Relaxed surfaces of Pd3Mn2 (Cmmm)

Miller indices refer to the conventional cell with roughly a = 20.1 Å, b = 4.0 Å, c = 3.6 Å. A slab's termination, or an adsorbate's site, needn't be the most stable one. Unless it was free, the lattice is the bulk crystal's, which may come from another functional.

A (100) slab (8 Mn and 12 Pd atoms), relaxed in r2SCAN:
20
Lattice="3.6881 0 0 0 3.9967 0 0 0 32.3687" pbc="T T F"
Pd 1.844 0 7.214
Mn 0 1.998 7.168
Pd 1.844 1.998 9.09
Mn 0 0 9.242
Pd 1.844 0 11.173
Pd 0 1.998 11.166
Mn 0 0 13.11
Pd 1.844 1.998 13.23
Pd 1.844 0 15.19
Mn 0 1.998 15.178
Mn 0 0 17.192
Pd 1.844 1.998 17.179
Pd 1.844 0 19.139
Mn 0 1.998 19.26
Pd 0 0 21.203
Pd 1.844 1.998 21.196
Mn 0 1.998 23.126
Pd 1.844 0 23.279
Mn 0 0 25.199
Pd 1.844 1.998 25.155

A (010) slab (24 Mn and 36 Pd atoms), relaxed in r2SCAN:
60
Lattice="3.6881 0 0 0 20.0745 0 0 0 24.2716" pbc="T T F"
Pd 0 0 7.136
Mn 0 4.008 7.127
Pd 1.844 10.037 7.148
Mn 0 16.066 7.127
Pd 1.844 2.103 7.196
Pd 1.844 6.027 7.193
Mn 0 8.104 7.197
Mn 0 11.97 7.197
Pd 1.844 14.047 7.193
Pd 1.844 17.972 7.196
Pd 1.844 0 9.109
Mn 0 1.925 9.115
Pd 1.844 4.032 9.128
Mn 0 6.032 9.134
Pd 1.844 7.987 9.147
Pd 0 10.037 9.144
Pd 1.844 12.087 9.147
Mn 0 14.042 9.134
Pd 1.844 16.042 9.128
Mn 0 18.149 9.115
Pd 0 0 11.108
Pd 1.844 2.07 11.132
Mn 0 4.006 11.13
Pd 1.844 6.011 11.138
Pd 1.844 14.064 11.138
Mn 0 16.069 11.13
Pd 1.844 18.004 11.132
Mn 0 8.102 11.151
Pd 1.844 10.037 11.163
Mn 0 11.973 11.151
Pd 1.844 0 13.108
Mn 0 1.935 13.121
Pd 1.844 4.027 13.133
Mn 0 6.031 13.141
Pd 1.844 7.967 13.14
Pd 1.844 12.108 13.14
Mn 0 14.043 13.141
Pd 1.844 16.048 13.133
Mn 0 18.139 13.121
Pd 0 10.037 13.163
Pd 0 0 15.128
Pd 1.844 2.05 15.124
Mn 0 4.005 15.137
Pd 1.844 6.005 15.144
Pd 1.844 14.07 15.144
Mn 0 16.07 15.137
Pd 1.844 18.024 15.124
Mn 0 8.112 15.157
Pd 1.844 10.037 15.163
Mn 0 11.963 15.157
Pd 1.844 0 17.124
Mn 0 1.933 17.075
Pd 1.844 4.01 17.079
Mn 0 6.029 17.144
Pd 1.844 7.935 17.076
Pd 0 10.037 17.136
Pd 1.844 12.14 17.076
Mn 0 14.046 17.144
Pd 1.844 16.064 17.079
Mn 0 18.142 17.075

A (111) slab (32 Mn and 48 Pd atoms), relaxed in r2SCAN:
80
Lattice="5.4383 0 0 2.5011 20.2566 0 0 0 25.5772" pbc="T T F"
Pd 2.609 7.809 7.297
Mn 5.339 8.002 7.274
Mn 5.384 11.861 7.767
Pd 2.655 12.017 7.816
Mn 1.375 5.726 8.246
Pd 4.091 5.731 8.316
Mn 5.313 15.931 8.323
Pd 2.548 15.93 8.413
Pd 1.36 9.79 8.618
Pd 4.086 9.78 8.672
Pd 2.86 19.909 8.805
Pd 5.593 19.92 8.797
Mn 2.896 3.545 9.288
Mn 6.868 13.745 9.294
Pd 4.166 13.78 9.267
Pd 5.581 3.591 9.374
Pd 5.661 7.547 9.829
Pd 4.227 17.714 9.818
Mn 6.939 17.882 9.845
Mn 2.932 7.661 9.851
Mn 4.443 1.333 10.339
Mn 2.913 11.504 10.349
Pd 1.714 1.494 10.368
Pd 5.634 11.627 10.377
Pd 1.691 5.403 10.9
Mn 4.407 5.415 10.908
Mn 2.958 15.589 10.929
Pd 5.675 15.572 10.919
Pd 1.672 9.408 11.401
Pd 4.395 9.4 11.426
Pd 2.956 19.535 11.47
Pd 5.668 19.541 11.47
Mn 0.448 3.233 11.985
Pd 3.17 3.25 11.974
Pd 1.68 13.394 11.981
Mn 4.402 13.386 11.962
Pd 3.146 7.175 12.493
Mn 5.868 7.303 12.526
Pd 7.133 17.309 12.546
Mn 4.414 17.445 12.54
Mn 5.867 11.127 13.036
Pd 3.147 11.263 13.031
Mn 1.911 1.012 13.051
Pd 4.634 1.14 13.084
Mn 1.893 5.083 13.593
Pd 4.609 5.065 13.602
Pd 3.162 15.178 13.595
Mn 5.879 15.186 13.614
Pd 1.886 9.036 14.107
Pd 4.611 9.031 14.106
Pd 3.171 19.163 14.176
Pd 5.886 19.172 14.151
Mn 1.884 12.983 14.647
Pd 0.65 2.912 14.677
Mn 3.372 2.899 14.668
Pd 4.605 13 14.657
Pd 6.064 6.821 15.21
Mn 3.335 6.983 15.238
Pd 4.647 16.945 15.199
Mn 7.368 17.068 15.228
Mn 4.848 0.654 15.726
Pd 2.119 0.768 15.748
Mn 3.339 10.689 15.731
Pd 6.052 10.859 15.758
Pd 2.198 4.724 16.203
Mn 4.882 4.769 16.288
Mn 3.412 14.827 16.283
Pd 6.115 14.792 16.309
Pd 1.977 8.663 16.772
Pd 4.683 8.653 16.779
Pd 6.194 18.791 16.904
Pd 3.482 18.781 16.958
Pd 2.293 12.642 17.163
Mn 0.966 2.588 17.331
Pd 3.689 2.584 17.261
Mn 4.966 12.641 17.252
Pd 2.188 16.556 17.761
Mn 4.897 16.711 17.809
Mn 2.44 0.313 18.304
Pd 5.17 0.505 18.281

A (011) slab (32 Mn and 48 Pd atoms), relaxed in r2SCAN:
80
Lattice="5.4383 0 0 0 20.0745 0 0 0 23.7664" pbc="T T F"
Mn 3.937 1.942 7.222
Pd 1.208 2.102 7.249
Mn 3.854 6.052 7.239
Pd 1.395 10.037 7.182
Pd 4.129 10.037 7.177
Mn 3.854 14.022 7.239
Pd 1.208 17.973 7.249
Mn 3.937 18.132 7.222
Pd 1.087 6.06 7.324
Pd 1.087 14.014 7.324
Pd 5.361 0 8.341
Pd 2.653 0 8.392
Pd 2.709 4.043 8.455
Mn 5.412 4.012 8.489
Pd 2.757 8.011 8.489
Mn 0.035 8.178 8.495
Mn 0.035 11.897 8.495
Pd 2.757 12.064 8.489
Pd 2.709 16.032 8.455
Mn 5.412 16.063 8.489
Mn 1.458 1.929 9.827
Pd 4.177 2.057 9.839
Pd 4.177 18.018 9.839
Mn 1.458 18.146 9.827
Pd 4.209 6.037 9.861
Mn 1.491 6.055 9.867
Pd 1.482 10.037 9.883
Pd 4.194 10.037 9.886
Mn 1.491 14.02 9.867
Pd 4.209 14.037 9.861
Pd 0.204 0 11.151
Pd 2.926 0 11.177
Pd 0.214 4.026 11.201
Mn 2.936 4.016 11.18
Pd 0.224 7.976 11.246
Mn 2.943 8.109 11.227
Mn 2.943 11.965 11.227
Pd 0.224 12.098 11.246
Pd 0.214 16.049 11.201
Mn 2.936 16.058 11.18
Mn 4.399 1.928 12.539
Pd 1.681 2.061 12.521
Pd 1.681 18.013 12.521
Mn 4.399 18.147 12.539
Pd 1.69 6.011 12.565
Mn 4.407 6.021 12.586
Pd 1.701 10.037 12.615
Pd 4.417 10.037 12.59
Pd 1.69 14.063 12.565
Mn 4.407 14.053 12.586
Pd 0.422 0 13.883
Pd 3.149 0 13.881
Mn 0.413 3.983 13.9
Pd 3.134 4 13.906
Pd 3.166 7.981 13.927
Mn 0.446 8.109 13.94
Mn 0.446 11.966 13.94
Pd 3.166 12.094 13.927
Mn 0.413 16.092 13.9
Pd 3.134 16.075 13.906
Mn 1.869 1.859 15.271
Pd 4.585 2.027 15.277
Mn 1.93 6.026 15.277
Pd 4.634 5.994 15.311
Mn 1.93 14.049 15.277
Pd 4.634 14.08 15.311
Pd 4.585 18.048 15.277
Mn 1.869 18.215 15.271
Pd 1.981 10.037 15.425
Pd 4.69 10.037 15.374
Pd 0.817 3.978 16.442
Pd 0.817 16.097 16.442
Mn 3.489 3.985 16.527
Pd 0.697 7.936 16.518
Mn 3.406 8.095 16.545
Mn 3.406 11.98 16.545
Pd 0.697 12.139 16.518
Mn 3.489 16.089 16.527
Pd 0.509 0 16.583
Pd 3.213 0 16.59

A (110) slab (24 Mn and 36 Pd atoms), relaxed in r2SCAN:
60
Lattice="3.6881 0 0 0 20.4684 0 0 0 26.0392" pbc="T T F"
Pd 0 11.054 7.23
Pd 1.844 9.012 7.649
Pd 1.844 19.222 7.677
Mn 0 7.118 7.915
Mn 0 17.326 7.94
Pd 1.844 5.145 8.358
Pd 1.844 15.375 8.363
Mn 0 3.09 8.738
Mn 0 13.289 8.694
Pd 1.844 1.197 9.022
Pd 1.844 11.443 9.114
Mn 0 9.532 9.49
Mn 0 19.766 9.507
Pd 1.844 7.462 9.888
Pd 1.844 17.695 9.895
Mn 0 5.493 10.26
Mn 0 15.703 10.266
Pd 1.844 3.572 10.639
Pd 1.844 13.807 10.656
Pd 0 1.552 11.016
Pd 0 11.792 11.069
Pd 1.844 9.769 11.491
Pd 1.844 20.007 11.474
Mn 0 7.87 11.847
Mn 0 18.099 11.853
Pd 1.844 5.902 12.222
Pd 1.844 16.135 12.224
Mn 0 3.846 12.624
Mn 0 14.078 12.638
Pd 1.844 1.949 13.004
Pd 1.844 12.187 13.036
Mn 0 0.058 13.401
Mn 0 10.29 13.415
Pd 1.844 8.234 13.817
Pd 1.844 18.469 13.815
Mn 0 6.266 14.191
Mn 0 16.505 14.187
Pd 1.844 4.367 14.548
Pd 1.844 14.598 14.565
Pd 0 2.344 14.97
Pd 0 12.584 15.023
Pd 1.844 0.329 15.384
Pd 1.844 10.564 15.4
Mn 0 8.643 15.779
Mn 0 18.901 15.774
Pd 1.844 16.91 16.145
Pd 1.844 6.675 16.15
Mn 0 4.604 16.549
Mn 0 14.839 16.532
Pd 1.844 2.693 16.926
Pd 1.844 12.939 17.017
Mn 0 0.847 17.345
Mn 0 11.046 17.301
Pd 1.844 8.991 17.68
Pd 1.844 19.23 17.677
Mn 0 7.019 18.124
Mn 0 17.279 18.1
Pd 1.844 5.124 18.389
Pd 1.844 15.383 18.363
Pd 0 3.082 18.81

A (401) slab (32 Mn and 48 Pd atoms), relaxed in r2SCAN:
80
Lattice="3.9967 0 0 0 24.9121 0 0 0 26.1676" pbc="T T F"
Pd 0 18.042 7.205
Mn 1.998 2.771 7.575
Mn 0 15.342 7.57
Pd 0 12.413 7.938
Pd 1.998 24.849 7.919
Mn 1.998 22.182 8.128
Mn 0 9.765 8.166
Pd 1.998 19.575 8.399
Pd 0 4.404 8.462
Pd 0 7.127 8.46
Pd 1.998 16.829 8.533
Pd 0 1.628 8.822
Pd 1.998 14.083 8.842
Mn 0 23.859 9.245
Mn 1.998 11.427 9.275
Pd 1.998 8.713 9.545
Pd 0 21.147 9.514
Mn 1.998 5.915 9.685
Mn 0 18.389 9.756
Pd 1.998 3.322 10.065
Pd 0 15.763 10.112
Mn 1.998 0.65 10.454
Mn 0 13.106 10.477
Pd 1.998 22.764 10.729
Pd 0 10.311 10.771
Mn 0 7.608 11.013
Mn 1.998 20.062 10.999
Pd 0 4.952 11.249
Pd 1.998 17.399 11.316
Pd 0 2.193 11.555
Pd 1.998 14.645 11.58
Pd 1.998 11.891 11.908
Pd 0 24.35 11.876
Mn 0 21.683 12.211
Mn 1.998 9.233 12.258
Pd 1.998 6.518 12.464
Pd 0 18.975 12.476
Mn 1.998 3.738 12.691
Mn 0 16.193 12.735
Pd 1.998 1.095 13.071
Pd 0 13.545 13.096
Mn 1.998 23.359 13.432
Mn 0 10.902 13.477
Pd 0 8.122 13.704
Pd 1.998 20.577 13.69
Mn 0 5.407 13.91
Mn 1.998 17.869 13.955
Pd 0 2.749 14.26
Pd 1.998 15.202 14.291
Pd 1.998 12.447 14.612
Pd 0 24.907 14.587
Pd 1.998 9.688 14.919
Pd 0 22.153 14.851
Mn 1.998 7.032 15.155
Mn 0 19.491 15.168
Pd 1.998 4.329 15.397
Pd 0 16.788 15.437
Mn 1.998 1.534 15.69
Mn 0 13.99 15.713
Pd 0 11.318 16.102
Pd 1.998 23.789 16.055
Mn 1.998 21.162 16.41
Mn 0 8.725 16.483
Pd 0 5.927 16.623
Pd 1.998 18.405 16.651
Mn 0 3.213 16.893
Mn 1.998 15.692 16.921
Pd 0 0.557 17.325
Pd 1.998 13.012 17.345
Pd 0 22.723 17.634
Pd 1.998 7.513 17.708
Pd 1.998 10.236 17.705
Pd 0 19.977 17.767
Mn 1.998 4.875 18.002
Mn 0 17.37 18.037
Pd 1.998 2.227 18.23
Pd 0 14.702 18.248
Mn 0 11.869 18.593
Mn 1.998 24.21 18.598
Pd 1.998 21.51 18.961
